Relaxed structures from a DFT study of the etch step (*Si)2(*SiH)SiH + HF(g) + HF(g) → (*Si)2(*SiH)SiF + HF(g) + H2(g) (HF replacing H, with a second HF as the proton's relay) on Si(100)-(2×1), with one H on each dimer atom

They can include metastable forms and reference structures, such as a clean host or a free molecule. Learned potentials proposed many of the starting structures, and made any amorphous part.

A slab (F2H26Si56), relaxed in r2SCAN+rVV10 with the first 32 atoms held:
84
Lattice="10.8715 0 0 0 10.8715 0 0 0 25" pbc="T T F"
H 0.806 0.806 6.005
H 6.239 0.804 6
H 1.912 1.912 6.005
H 7.35 1.914 6
H 3.524 3.524 6.005
H 8.957 3.522 6
H 4.63 4.63 6.005
H 10.068 4.632 6
H 0.804 6.239 6
H 6.242 6.242 6.005
H 7.348 7.348 6.005
H 1.914 7.35 6
H 3.522 8.957 6
H 8.959 8.959 6.005
H 4.632 10.068 6
H 10.066 10.066 6.005
Si 0 0 6.928
Si 5.436 0 6.928
Si 2.718 2.718 6.928
Si 8.154 2.718 6.928
Si 0 5.436 6.928
Si 5.436 5.436 6.928
Si 2.718 8.154 6.928
Si 8.154 8.154 6.928
Si 4.077 1.359 8.287
Si 9.513 1.359 8.287
Si 1.359 4.077 8.287
Si 6.795 4.077 8.287
Si 4.077 6.795 8.287
Si 9.513 6.795 8.287
Si 1.359 9.513 8.287
Si 6.795 9.513 8.287
Si 8.132 0.022 9.644
Si 5.459 2.695 9.644
Si 10.849 2.742 9.642
Si 8.177 5.414 9.642
Si 2.694 5.46 9.645
Si 0.023 8.131 9.645
Si 5.411 8.176 9.643
Si 2.741 10.847 9.642
Si 1.356 1.357 10.914
Si 4.078 4.079 10.918
Si 6.794 6.795 10.917
Si 9.514 9.513 10.921
Si 6.794 1.357 11.082
Si 9.518 4.083 11.08
Si 1.362 6.798 11.088
Si 4.069 9.504 11.083
Si 2.72 2.713 12.227
Si 5.434 5.441 12.236
Si 8.154 8.152 12.233
Si 0.005 10.869 12.237
Si 8.16 2.722 12.472
Si 0 5.445 12.489
Si 2.71 8.155 12.502
Si 5.431 10.861 12.473
Si 9.589 1.291 13.715
Si 3.994 1.415 13.712
Si 1.43 3.991 13.719
Si 6.734 4.157 13.712
Si 4.16 6.729 13.741
Si 9.435 6.878 13.736
Si 6.861 9.431 13.718
Si 1.277 9.592 13.746
Si 0.507 2.207 14.945
Si 4.964 3.184 14.915
Si 3.272 4.879 14.889
Si 7.65 5.942 14.95
Si 10.334 8.69 14.946
Si 8.637 10.386 14.927
Si 2.211 0.507 14.957
Si 5.95 7.647 14.962
H 0.129 2.603 16.335
H 5.316 2.831 16.322
H 2.978 5.16 16.344
H 8.03 5.552 16.34
H 8.259 10.766 16.32
H 2.596 0.156 16.353
H 5.581 8.028 16.354
F 2.591 8.116 16.354
H 10.654 8.355 16.361
H 1.9 7.588 16.706
H 1.611 5.59 16.787
F 0.958 6.197 17.101

A slab (F2H26Si56), relaxed in r2SCAN+rVV10 with the first 32 atoms held:
84
Lattice="10.8715 0 0 0 10.8715 0 0 0 25" pbc="T T F"
H 0.806 0.806 6.005
H 6.239 0.804 6
H 1.912 1.912 6.005
H 7.35 1.914 6
H 3.524 3.524 6.005
H 8.957 3.522 6
H 4.63 4.63 6.005
H 10.068 4.632 6
H 0.804 6.239 6
H 6.242 6.242 6.005
H 7.348 7.348 6.005
H 1.914 7.35 6
H 3.522 8.957 6
H 8.959 8.959 6.005
H 4.632 10.068 6
H 10.066 10.066 6.005
Si 0 0 6.928
Si 5.436 0 6.928
Si 2.718 2.718 6.928
Si 8.154 2.718 6.928
Si 0 5.436 6.928
Si 5.436 5.436 6.928
Si 2.718 8.154 6.928
Si 8.154 8.154 6.928
Si 4.077 1.359 8.287
Si 9.513 1.359 8.287
Si 1.359 4.077 8.287
Si 6.795 4.077 8.287
Si 4.077 6.795 8.287
Si 9.513 6.795 8.287
Si 1.359 9.513 8.287
Si 6.795 9.513 8.287
Si 8.13 0.025 9.644
Si 5.46 2.695 9.644
Si 10.846 2.742 9.642
Si 8.175 5.413 9.643
Si 2.696 5.459 9.644
Si 0.024 8.131 9.644
Si 5.412 8.176 9.644
Si 2.742 10.846 9.642
Si 1.356 1.356 10.911
Si 4.08 4.079 10.919
Si 6.794 6.794 10.92
Si 9.512 9.514 10.916
Si 6.795 1.36 11.087
Si 9.508 4.076 11.083
Si 1.362 6.795 11.083
Si 4.078 9.512 11.084
Si 0 0 12.232
Si 2.719 2.712 12.222
Si 5.44 5.434 12.244
Si 8.153 8.156 12.23
Si 8.15 2.721 12.492
Si 10.866 5.44 12.476
Si 2.719 8.155 12.488
Si 5.438 10.869 12.485
Si 9.588 1.28 13.726
Si 3.998 1.434 13.718
Si 1.422 3.99 13.703
Si 6.724 4.16 13.745
Si 4.168 6.733 13.735
Si 9.431 6.871 13.72
Si 6.87 9.43 13.726
Si 1.281 9.59 13.726
Si 2.213 0.507 14.943
Si 0.508 2.207 14.942
Si 4.931 3.212 14.95
Si 3.224 4.915 14.894
Si 10.363 8.658 14.941
Si 8.66 10.361 14.943
Si 7.661 5.946 14.967
Si 5.956 7.648 14.971
H 2.593 0.134 16.337
H 0.14 2.601 16.335
H 5.275 2.816 16.344
H 2.767 5.321 16.277
H 8.09 5.571 16.341
H 5.57 8.058 16.349
H 10.742 8.277 16.334
H 8.284 10.739 16.337
F 5.676 5.4 17.508
H 3.099 4.514 17.556
H 5.01 4.929 17.97
F 3.522 4.221 18.345

A slab (F2H26Si56), relaxed in r2SCAN+rVV10 with the first 32 atoms held:
84
Lattice="10.8715 0 0 0 10.8715 0 0 0 25" pbc="T T F"
H 0.806 0.806 6.005
H 6.239 0.804 6
H 1.912 1.912 6.005
H 7.35 1.914 6
H 3.524 3.524 6.005
H 8.957 3.522 6
H 4.63 4.63 6.005
H 10.068 4.632 6
H 0.804 6.239 6
H 6.242 6.242 6.005
H 7.348 7.348 6.005
H 1.914 7.35 6
H 3.522 8.957 6
H 8.959 8.959 6.005
H 4.632 10.068 6
H 10.066 10.066 6.005
Si 0 0 6.928
Si 5.436 0 6.928
Si 2.718 2.718 6.928
Si 8.154 2.718 6.928
Si 0 5.436 6.928
Si 5.436 5.436 6.928
Si 2.718 8.154 6.928
Si 8.154 8.154 6.928
Si 4.077 1.359 8.287
Si 9.513 1.359 8.287
Si 1.359 4.077 8.287
Si 6.795 4.077 8.287
Si 4.077 6.795 8.287
Si 9.513 6.795 8.287
Si 1.359 9.513 8.287
Si 6.795 9.513 8.287
Si 8.131 0.022 9.644
Si 5.459 2.693 9.643
Si 10.849 2.741 9.645
Si 8.178 5.413 9.642
Si 2.694 5.459 9.643
Si 0.022 8.131 9.644
Si 5.411 8.178 9.644
Si 2.74 10.85 9.643
Si 1.357 1.357 10.921
Si 4.076 4.074 10.916
Si 6.798 6.796 10.914
Si 9.514 9.513 10.919
Si 6.793 1.357 11.085
Si 9.512 4.077 11.083
Si 1.36 6.797 11.084
Si 4.074 9.514 11.085
Si 2.72 2.715 12.237
Si 5.443 5.43 12.224
Si 8.152 8.155 12.235
Si 0.003 10.867 12.238
Si 5.432 -0.001 12.489
Si 8.156 2.715 12.482
Si 10.868 5.442 12.485
Si 2.712 8.159 12.489
Si 9.588 1.28 13.723
Si 3.994 1.429 13.735
Si 1.421 3.995 13.723
Si 6.724 4.152 13.721
Si 4.168 6.727 13.707
Si 9.437 6.876 13.73
Si 6.868 9.436 13.727
Si 1.278 9.588 13.742
Si 4.944 3.212 14.946
Si 3.244 4.914 14.896
Si 7.65 5.938 14.943
Si 5.952 7.64 14.947
Si 8.652 10.37 14.946
Si 2.207 0.505 14.961
Si 0.502 2.205 14.95
Si 10.352 8.669 14.956
H 0.119 2.59 16.34
H 2.874 5.309 16.311
H 8.021 5.557 16.338
H 5.575 8.003 16.342
H 8.275 10.754 16.337
H 2.583 0.141 16.356
H 5.304 2.864 16.351
H 10.702 8.296 16.356
H 2.752 6.927 16.462
F 2.57 7.848 16.539
H 3.561 8.906 17.496
F 4.111 9.487 17.973

A slab (F2H26Si56), relaxed in r2SCAN+rVV10 with the first 32 atoms held:
84
Lattice="10.8715 0 0 0 10.8715 0 0 0 25" pbc="T T F"
H 0.806 0.806 6.005
H 6.239 0.804 6
H 1.912 1.912 6.005
H 7.35 1.914 6
H 3.524 3.524 6.005
H 8.957 3.522 6
H 4.63 4.63 6.005
H 10.068 4.632 6
H 0.804 6.239 6
H 6.242 6.242 6.005
H 7.348 7.348 6.005
H 1.914 7.35 6
H 3.522 8.957 6
H 8.959 8.959 6.005
H 4.632 10.068 6
H 10.066 10.066 6.005
Si 0 0 6.928
Si 5.436 0 6.928
Si 2.718 2.718 6.928
Si 8.154 2.718 6.928
Si 0 5.436 6.928
Si 5.436 5.436 6.928
Si 2.718 8.154 6.928
Si 8.154 8.154 6.928
Si 4.077 1.359 8.287
Si 9.513 1.359 8.287
Si 1.359 4.077 8.287
Si 6.795 4.077 8.287
Si 4.077 6.795 8.287
Si 9.513 6.795 8.287
Si 1.359 9.513 8.287
Si 6.795 9.513 8.287
Si 8.132 0.022 9.643
Si 5.459 2.695 9.644
Si 10.85 2.741 9.641
Si 8.176 5.414 9.643
Si 2.694 5.461 9.644
Si 0.024 8.131 9.645
Si 5.411 8.176 9.643
Si 2.741 10.847 9.643
Si 1.356 1.356 10.915
Si 4.078 4.08 10.918
Si 6.793 6.795 10.918
Si 9.514 9.514 10.919
Si 6.794 1.357 11.082
Si 9.517 4.08 11.08
Si 1.363 6.8 11.087
Si 4.072 9.505 11.084
Si 2.719 2.714 12.226
Si 5.432 5.441 12.239
Si 8.153 8.153 12.231
Si 0.006 10.867 12.237
Si 8.159 2.719 12.474
Si 0 5.445 12.483
Si 2.713 8.157 12.502
Si 5.433 10.862 12.477
Si 9.588 1.286 13.716
Si 3.994 1.419 13.713
Si 1.426 3.993 13.716
Si 6.732 4.156 13.713
Si 4.161 6.732 13.745
Si 9.437 6.877 13.727
Si 6.866 9.431 13.722
Si 1.281 9.593 13.747
Si 0.504 2.21 14.941
Si 4.959 3.19 14.917
Si 3.262 4.883 14.89
Si 7.654 5.94 14.945
Si 10.347 8.678 14.946
Si 8.647 10.376 14.934
Si 2.209 0.513 14.958
Si 5.955 7.645 14.963
H 0.124 2.604 16.331
H 5.308 2.838 16.325
H 2.963 5.146 16.349
H 8.036 5.552 16.335
F 2.718 8.27 16.303
H 8.268 10.757 16.327
H 2.592 0.177 16.357
H 5.597 8.022 16.359
H 10.68 8.318 16.353
H 2.13 7.743 16.812
H 1.835 5.779 17.045
F 1.308 6.437 17.472
